Relaxed structures: I4/mmm NbPd3(001) on Fd-3m PrMg2(100)

5 cells of NbPd3(001) on 2 of PrMg2(100), with [2-10] along [001]; the film is strained by −0.3% and −0.3% in the plane and +0.4% along its normal. The learned potential PET-MAD placed the film on the substrate, for up to three pairs of terminations. DFT then relaxed up to 6 Å on each side of the interface, with the rest of the substrate held and the rest of the film rigid, and the same atoms of each slab alone.

The interface (24 Mg, 15 Nb, 45 Pd and 12 Pr atoms), relaxed in r2SCAN+rVV10:
96
Lattice="6.1441 6.1441 0 -6.1441 6.1441 0 0 0 38.4" pbc="T T F"
Mg -1.549 3.073 7.599
Mg 1.541 3.07 7.6
Mg -1.549 9.217 7.599
Mg 1.541 9.214 7.6
Pr -3.082 6.139 8.642
Pr 3.062 6.139 8.642
Mg -0.005 1.518 9.67
Mg -0.002 4.627 9.671
Mg -0.005 7.662 9.67
Mg -0.002 10.771 9.671
Pr 3.066 3.075 10.64
Pr 3.066 9.219 10.64
Mg -4.607 6.146 11.842
Mg -1.538 6.142 11.847
Mg 1.537 6.146 11.842
Mg 4.606 6.142 11.847
Pr 0 3.072 12.934
Pr 0 9.216 12.934
Mg -3.072 4.608 14.02
Mg 3.072 4.608 14.02
Mg -3.072 7.68 14.02
Mg 3.072 7.68 14.02
Pr -0.032 6.183 15.112
Pr 0.033 12.252 15.11
Mg -1.461 3.049 16.082
Mg 1.461 3.096 16.081
Mg -1.47 9.2 16.056
Mg 1.472 9.234 16.059
Pr -3.072 6.142 17.792
Pr 3.071 6.137 17.799
Mg -0.161 1.465 18.519
Mg 0.161 4.675 18.527
Mg -0.104 7.649 18.456
Mg 0.107 10.78 18.462
Pr -3.065 3.156 18.804
Pr -3.073 9.133 18.797
Pd -1.292 5.401 20.63
Pd -4.862 6.878 20.623
Pd -0.004 9.209 20.672
Pd 2.327 4.505 20.888
Pd 3.804 7.767 20.885
Nb 4.897 5.468 20.967
Nb 1.234 6.803 20.966
Nb -0.006 3.064 21.108
Nb -3.834 4.472 21.087
Nb -2.323 7.807 21.085
Pd 1.858 2.457 22.917
Pd -1.872 3.672 22.916
Pd 1.823 8.598 22.908
Pd -1.836 9.82 22.909
Pd -0.583 1.203 22.957
Pd 0.569 4.927 22.958
Pd -3.079 6.139 22.989
Pd 3.065 6.137 22.993
Pd -0.592 7.357 22.959
Pd 0.579 11.062 22.959
Pd -0.007 3.065 24.93
Pd -3.702 4.284 24.95
Nb 2.45 4.286 24.96
Nb -1.236 5.515 24.996
Pd 4.902 5.514 24.956
Nb -4.921 6.759 24.997
Pd 1.229 6.759 24.956
Pd -2.454 7.99 24.951
Nb 3.681 7.988 24.96
Nb -0.006 9.209 24.976
Pd -0.621 1.221 26.945
Pd 1.837 2.451 26.945
Pd -1.849 3.68 26.945
Pd 0.608 4.908 26.945
Pd -3.078 6.137 26.945
Pd 3.066 6.137 26.945
Pd -0.621 7.366 26.945
Pd 1.837 8.594 26.945
Pd -1.849 9.823 26.945
Pd 0.608 11.052 26.945
Nb -0.006 3.067 28.976
Nb -3.692 4.296 28.976
Pd 2.449 4.297 28.958
Pd -1.238 5.526 28.958
Nb 4.91 5.525 28.976
Pd -4.924 6.754 28.958
Nb 1.223 6.754 28.976
Nb -2.463 7.982 28.976
Pd 3.677 7.983 28.958
Pd -0.009 9.212 28.958
Pd -0.621 1.224 30.831
Pd 1.837 2.453 30.832
Pd -1.849 3.682 30.832
Pd 0.608 4.911 30.831
Pd -3.078 6.14 30.831
Pd 3.066 6.14 30.832
Pd -0.621 7.368 30.832
Pd 1.837 8.597 30.831
Pd -1.85 9.826 30.831
Pd 0.608 11.055 30.832

The strained slab of I4/mmm NbPd3(001) alone (15 Nb and 45 Pd atoms), relaxed in r2SCAN+rVV10:
60
Lattice="6.1441 6.1441 0 -6.1441 6.1441 0 0 0 23.04" pbc="T T F"
Nb -0.004 3.063 6.635
Nb -3.69 4.292 6.635
Pd 2.452 4.292 6.578
Pd -1.235 5.52 6.578
Nb 4.911 5.521 6.635
Pd -4.921 6.749 6.578
Nb 1.225 6.75 6.635
Nb -2.461 7.979 6.635
Pd 3.681 7.978 6.578
Pd -0.006 9.207 6.578
Pd -0.619 1.22 8.575
Pd 1.839 2.449 8.575
Pd -1.848 3.678 8.575
Pd 0.61 4.907 8.575
Pd -3.077 6.135 8.575
Pd 3.067 6.135 8.575
Pd -0.619 7.364 8.575
Pd 1.839 8.593 8.575
Pd -1.848 9.822 8.575
Pd 0.61 11.05 8.575
Pd -0.005 3.063 10.592
Pd -3.691 4.292 10.592
Nb 2.453 4.292 10.608
Nb -1.234 5.52 10.608
Pd 4.91 5.521 10.592
Nb -4.92 6.749 10.608
Pd 1.224 6.749 10.592
Pd -2.462 7.978 10.592
Nb 3.682 7.978 10.608
Nb -0.005 9.207 10.608
Pd -0.619 1.218 12.575
Pd 1.838 2.448 12.575
Pd -1.848 3.677 12.575
Pd 0.61 4.905 12.575
Pd -3.077 6.134 12.575
Pd 3.067 6.134 12.575
Pd -0.619 7.363 12.575
Pd 1.839 8.591 12.575
Pd -1.848 9.82 12.575
Pd 0.61 11.05 12.575
Nb -0.004 3.064 14.605
Nb -3.691 4.293 14.605
Pd 2.45 4.294 14.588
Pd -1.236 5.523 14.588
Nb 4.911 5.522 14.605
Pd -4.923 6.752 14.588
Nb 1.225 6.751 14.605
Nb -2.462 7.979 14.605
Pd 3.679 7.98 14.588
Pd -0.007 9.209 14.588
Pd -0.619 1.221 16.461
Pd 1.839 2.45 16.462
Pd -1.848 3.679 16.462
Pd 0.61 4.908 16.461
Pd -3.077 6.137 16.461
Pd 3.067 6.137 16.462
Pd -0.619 7.365 16.462
Pd 1.839 8.594 16.461
Pd -1.848 9.823 16.461
Pd 0.61 11.052 16.462

The interface (24 Mg, 15 Nb, 45 Pd and 12 Pr atoms), relaxed in r2SCAN+rVV10:
96
Lattice="6.1441 6.1441 0 -6.1441 6.1441 0 0 0 38.4" pbc="T T F"
Pr -6.138 6.138 7.481
Pr 0.006 6.138 7.481
Mg 1.548 3.069 8.248
Mg 1.548 9.213 8.248
Mg -1.557 3.068 8.252
Mg -1.557 9.212 8.252
Pr -3.073 6.138 9.311
Pr 3.071 6.138 9.311
Mg 0.001 1.532 10.458
Mg 0.004 4.61 10.46
Mg 0.001 7.677 10.458
Mg 0.004 10.754 10.46
Pr -3.075 3.075 11.542
Pr 3.069 3.075 11.542
Mg -4.608 6.144 12.631
Mg -1.536 6.144 12.631
Mg 1.536 6.144 12.631
Mg 4.608 6.144 12.631
Pr 0 3.072 13.717
Pr 0 9.216 13.717
Mg 3.017 4.673 14.809
Mg -3.115 7.698 14.823
Mg -3.042 4.631 14.864
Mg 3.094 7.733 14.861
Pr 0.028 0.088 15.704
Pr 0.029 6.221 15.698
Mg -1.475 9.355 16.685
Mg 1.495 9.312 16.99
Mg -1.481 3.053 17.092
Mg 1.642 3.139 17.271
Pr -3.245 6.085 18.194
Pr 2.843 6.458 18.324
Mg -0.066 4.962 18.886
Mg -0.513 7.802 18.861
Mg -0.12 11.203 18.887
Pd 3.699 3.751 19.014
Pd -0.712 3.455 20.893
Pd -4.247 4.776 20.878
Pd 4.222 5.81 20.902
Pd 0.867 7.013 20.91
Nb -2.96 8.268 20.908
Mg 0.454 0.996 21.064
Nb 1.88 4.499 21.161
Nb -1.727 5.969 21.151
Nb 3.021 8.496 21.159
Nb -0.536 9.498 21.231
Pd -1.242 1.597 23.033
Pd 1.244 2.777 23.052
Pd 3.715 3.989 23.067
Pd -2.44 4.059 23.053
Pd 0.057 5.242 23.089
Pd -3.644 6.52 23.068
Pd 2.519 6.467 23.061
Pd -1.147 7.698 23.133
Pd 1.292 8.935 23.1
Pd 0.026 11.408 23.083
Pd 0.638 0.963 25.043
Nb -0.586 3.415 25.086
Pd 1.896 4.62 25.054
Nb -4.279 4.65 25.093
Pd -1.811 5.857 25.062
Nb 4.355 5.885 25.072
Nb 0.683 7.071 25.114
Nb -3.041 8.308 25.07
Pd 3.124 8.33 25.07
Pd -0.576 9.56 25.072
Pd -1.187 1.567 27.058
Pd 1.271 2.795 27.058
Pd -2.416 4.024 27.058
Pd 3.728 4.024 27.058
Pd 0.042 5.253 27.058
Pd -3.645 6.482 27.058
Pd 2.499 6.481 27.058
Pd -1.187 7.71 27.058
Pd 1.271 8.94 27.058
Pd 0.042 11.397 27.058
Nb 0.657 0.954 29.088
Pd -0.576 3.413 29.071
Pd -4.262 4.641 29.071
Nb 1.885 4.641 29.088
Nb -1.801 5.87 29.088
Pd 4.34 5.87 29.071
Pd 0.653 7.099 29.071
Pd -3.033 8.328 29.071
Nb 3.114 8.327 29.088
Nb -0.572 9.556 29.088
Pd -1.187 1.569 30.945
Pd 1.27 2.798 30.944
Pd -2.416 4.027 30.944
Pd 3.728 4.027 30.945
Pd 0.042 5.255 30.945
Pd -3.645 6.484 30.945
Pd 2.499 6.484 30.944
Pd -1.187 7.713 30.944
Pd 1.271 8.942 30.945
Pd 0.042 11.4 30.944

The interface (24 Mg, 15 Nb, 45 Pd and 12 Pr atoms), relaxed in r2SCAN+rVV10:
96
Lattice="6.1441 6.1441 0 -6.1441 6.1441 0 0 0 38.4" pbc="T T F"
Mg -1.549 3.073 7.662
Mg 1.541 3.07 7.663
Mg -1.549 9.217 7.662
Mg 1.541 9.214 7.663
Pr -3.082 6.139 8.705
Pr 3.062 6.139 8.705
Mg -0.005 1.518 9.733
Mg -0.002 4.627 9.734
Mg -0.005 7.662 9.733
Mg -0.002 10.771 9.734
Pr 3.066 3.075 10.702
Pr 3.066 9.219 10.702
Mg -4.607 6.146 11.905
Mg -1.538 6.142 11.909
Mg 1.537 6.146 11.905
Mg 4.606 6.142 11.909
Pr 0 3.072 12.997
Pr 0 9.216 12.997
Mg -3.072 4.608 14.083
Mg 3.072 4.608 14.083
Mg -3.072 7.68 14.083
Mg 3.072 7.68 14.083
Pr 0.001 0.004 15.207
Pr 0 6.148 15.196
Mg -1.439 3.071 16.091
Mg 1.468 3.086 16.12
Mg -1.466 9.206 16.118
Mg 1.441 9.221 16.092
Pr -3.063 6.102 17.659
Pr 3.067 6.187 17.655
Mg -0.078 4.626 18.575
Mg 0.082 7.659 18.573
Mg 0.131 1.533 18.687
Mg -0.128 10.753 18.688
Pr 3.075 9.21 18.793
Pr -3.069 9.211 18.862
Pd 3.732 4.975 20.74
Pd -3.727 7.31 20.741
Pd -1.201 2.449 20.838
Pd 1.182 3.688 20.805
Pd -2.433 4.971 20.75
Pd 0.003 6.143 20.811
Pd 2.439 7.314 20.751
Pd -1.175 8.599 20.805
Pd 1.208 9.838 20.838
Pd -6.141 6.143 20.855
Pd -3.069 3.071 22.717
Pd 1.859 5.513 22.718
Pd -1.853 6.773 22.717
Nb -3.069 9.215 22.723
Pd 0.649 1.848 22.761
Nb -0.629 4.305 22.77
Nb -4.297 5.522 22.759
Nb 4.304 6.765 22.759
Nb 0.636 7.982 22.771
Pd -0.643 10.438 22.76
Pd -1.229 2.453 24.759
Pd 1.232 3.688 24.77
Pd -2.448 4.916 24.759
Pd 3.682 4.911 24.774
Pd -6.141 6.143 24.767
Pd 0.003 6.143 24.759
Pd -3.676 7.376 24.774
Pd 2.455 7.371 24.759
Pd -1.226 8.599 24.77
Pd 1.236 9.834 24.759
Nb 0.616 1.842 26.733
Nb -3.07 3.071 26.733
Nb 1.845 5.528 26.733
Nb -1.842 6.757 26.733
Nb -0.613 10.444 26.733
Pd -0.609 4.301 26.774
Pd -4.296 5.529 26.774
Pd 4.306 6.758 26.774
Pd 0.62 7.987 26.774
Pd -3.067 9.216 26.774
Pd -1.222 2.457 28.781
Pd 1.234 3.685 28.781
Pd -2.452 4.914 28.781
Pd 3.693 4.914 28.781
Pd -6.138 6.143 28.781
Pd 0.007 6.143 28.781
Pd -3.68 7.372 28.781
Pd 2.463 7.372 28.781
Pd -1.223 8.601 28.781
Pd 1.236 9.829 28.781
Nb -0.608 4.305 30.707
Nb -4.295 5.534 30.707
Nb 4.307 6.763 30.707
Nb 0.621 7.992 30.707
Nb -3.066 9.221 30.707
Pd 0.619 1.846 30.76
Pd -3.068 3.075 30.76
Pd 1.847 5.532 30.76
Pd -1.839 6.761 30.76
Pd -0.61 10.447 30.76

The strained slab of I4/mmm NbPd3(001) alone (15 Nb and 45 Pd atoms), relaxed in r2SCAN+rVV10:
60
Lattice="6.1441 6.1441 0 -6.1441 6.1441 0 0 0 23.04" pbc="T T F"
Pd -1.226 2.456 6.586
Pd 1.232 3.684 6.586
Pd -2.455 4.913 6.586
Pd 3.689 4.913 6.586
Pd -6.141 6.142 6.586
Pd 0.003 6.142 6.586
Pd -3.683 7.371 6.586
Pd 2.461 7.371 6.586
Pd -1.226 8.6 6.586
Pd 1.232 9.828 6.586
Pd 0.617 1.841 8.438
Pd -3.069 3.07 8.438
Pd 1.846 5.528 8.438
Pd -1.84 6.757 8.438
Pd -0.612 10.443 8.438
Nb -0.612 4.298 8.453
Nb -4.298 5.527 8.453
Nb 4.304 6.756 8.453
Nb 0.617 7.985 8.453
Nb -3.069 9.214 8.453
Pd -1.226 2.455 10.48
Pd 1.231 3.684 10.48
Pd -2.455 4.913 10.48
Pd 3.689 4.913 10.48
Pd -6.141 6.142 10.48
Pd 0.003 6.142 10.48
Pd -3.684 7.371 10.48
Pd 2.46 7.37 10.48
Pd -1.226 8.599 10.48
Pd 1.231 9.828 10.48
Nb 0.615 1.84 12.434
Nb 1.844 5.526 12.434
Nb -1.843 6.755 12.434
Nb 3.073 9.213 12.434
Nb -0.614 10.442 12.434
Pd -0.61 4.299 12.475
Pd -4.296 5.527 12.475
Pd 4.305 6.756 12.475
Pd 0.619 7.985 12.475
Pd -3.068 9.214 12.475
Pd -1.223 2.455 14.482
Pd 1.234 3.683 14.482
Pd -2.453 4.912 14.482
Pd 3.692 4.912 14.482
Pd -6.139 6.141 14.482
Pd 0.006 6.141 14.482
Pd -3.68 7.37 14.482
Pd 2.462 7.37 14.482
Pd -1.224 8.598 14.482
Pd 1.235 9.827 14.482
Nb -0.609 4.303 16.408
Nb -4.295 5.532 16.408
Nb 4.306 6.761 16.408
Nb 0.62 7.99 16.408
Nb -3.067 9.219 16.408
Pd 0.618 1.844 16.461
Pd -3.069 3.073 16.461
Pd 1.847 5.53 16.461
Pd -1.84 6.759 16.461
Pd -0.611 10.445 16.461
